Relaxed surfaces of Ag2SbLiS4 (I-4)

Miller indices refer to the conventional cell with roughly a = 5.8 Å, c = 10.8 Å. A slab's termination, or an adsorbate's site, needn't be the most stable one. Unless it was free, the lattice is the bulk crystal's, which may come from another functional.

A (101) slab (6 Ag, 3 Li, 12 S and 3 Sb atoms), relaxed in r2SCAN+rVV10 with the first 10 atoms held:
24
Lattice="5.7471 0 0 -2.8736 6.2354 0 0 0 28.9411" pbc="T T F"
S 1.407 5.541 11.54
Ag 2.874 3.587 12.3
S 1.298 1.683 12.964
Ag 0 6.042 13.576
S -1.407 4.089 14.336
Sb 0 2.263 14.851
S 4.449 0.386 15.462
Li 2.874 4.718 16.126
S 1.407 2.893 16.641
Ag 2.874 0.938 17.401
S 0.907 4.31 7.555
Ag 2.706 5.757 8.053
Ag 2.564 2.943 8.777
S 1.529 0.67 9.188
Sb -0.022 4.944 9.735
S -1.331 3.021 10.326
Li 0.01 1.145 11.064
S -1.551 5.281 18
Ag 0.127 3.568 18.799
S 4.455 1.524 19.264
Sb 2.973 5.936 19.973
S 1.64 4.129 20.637
Li 2.827 2.06 20.943
S 1.42 0.325 21.717

A (001) slab (6 Ag, 3 Li, 12 S and 3 Sb atoms), relaxed in r2SCAN+rVV10 with the first 10 atoms held:
24
Lattice="5.7471 0 0 0 5.7471 0 0 0 31.0014" pbc="T T F"
Li 2.874 0 12.734
Ag 0 2.874 12.734
S 4.34 1.298 14.117
S 1.407 4.449 14.117
Sb 0 0 15.501
Ag 2.874 2.874 15.501
S 1.298 1.407 16.885
S 4.449 4.34 16.885
Ag 2.874 0 18.268
Li 0 2.874 18.268
Li 0 2.874 7.947
S 4.083 1.44 8.532
S 1.664 4.307 8.532
Ag 0 0 9.894
Sb 2.874 2.874 9.957
S 1.548 1.479 11.333
S 4.199 4.268 11.333
S 4.299 1.571 19.651
S 1.448 4.176 19.651
Sb 2.874 2.874 21.028
Ag 0 0 21.148
S 1.778 1.35 22.487
S 3.969 4.397 22.487
Ag 0 2.874 22.687

A (112) slab (8 Ag, 4 Li, 16 S and 4 Sb atoms), relaxed in r2SCAN+rVV10 with the first 8 atoms held:
32
Lattice="6.8657 0 0 0 8.1277 0 0 0 27.4688" pbc="T T F"
S 2.038 3.987 13.718
S 5.445 6.215 13.751
S 1.897 0.077 13.91
S 5.354 1.913 13.875
Sb 6.515 0 14.632
Li 3.082 2.032 14.632
Ag 6.515 4.064 14.632
Ag 3.082 6.096 14.632
S 3.63 6.415 7.017
S 3.608 2.083 7.163
S 0.015 0.174 7.262
Sb 4.666 0.168 8.037
Li 1.391 1.944 8.033
Ag 4.004 4.313 8.243
Ag 1.555 6.69 8.345
S 4.476 0.009 10.412
S 1.059 2.161 10.405
S 0.868 5.927 10.566
S 4.357 4.18 10.731
Ag 2.067 8.083 11.322
Ag 5.604 2.045 11.359
Sb 2.09 4.055 11.369
Li 5.476 6.201 11.352
S 6.442 0.047 17.004
S 2.958 2.063 17.006
S 2.615 5.827 17.134
Ag 0.539 2.393 17.164
S 6.068 4.392 17.159
Ag 3.947 7.869 17.155
Sb 3.89 4.004 18.091
Li 0.468 6.15 18.072
S 3.823 3.962 20.313
